Relaxed crystal structures

BaCdSn (C2/m), relaxed in r2SCAN:
{"group": "C2/m", "cell": {"a": 12.093, "b": 5.228, "c": 8.509, "beta": 134.43}, "sites": [["Ba", "4i", 0.046, 0, 0.2958], ["Cd", "4i", 0.3421, 0, 0.2741], ["Sn", "4i", 0.3392, 0, 0.8997]]}

CsPtSn (P-43m), relaxed in r2SCAN:
{"group": "P-43m", "cell": {"a": 7.791}, "sites": [["Cs", "3c", 0, 0.5, 0.5], ["Cs", "1b", 0.5, 0.5, 0.5], ["Pt", "4e", 0.8434, 0.8434, 0.8434], ["Sn", "4e", 0.176, 0.176, 0.176]]}
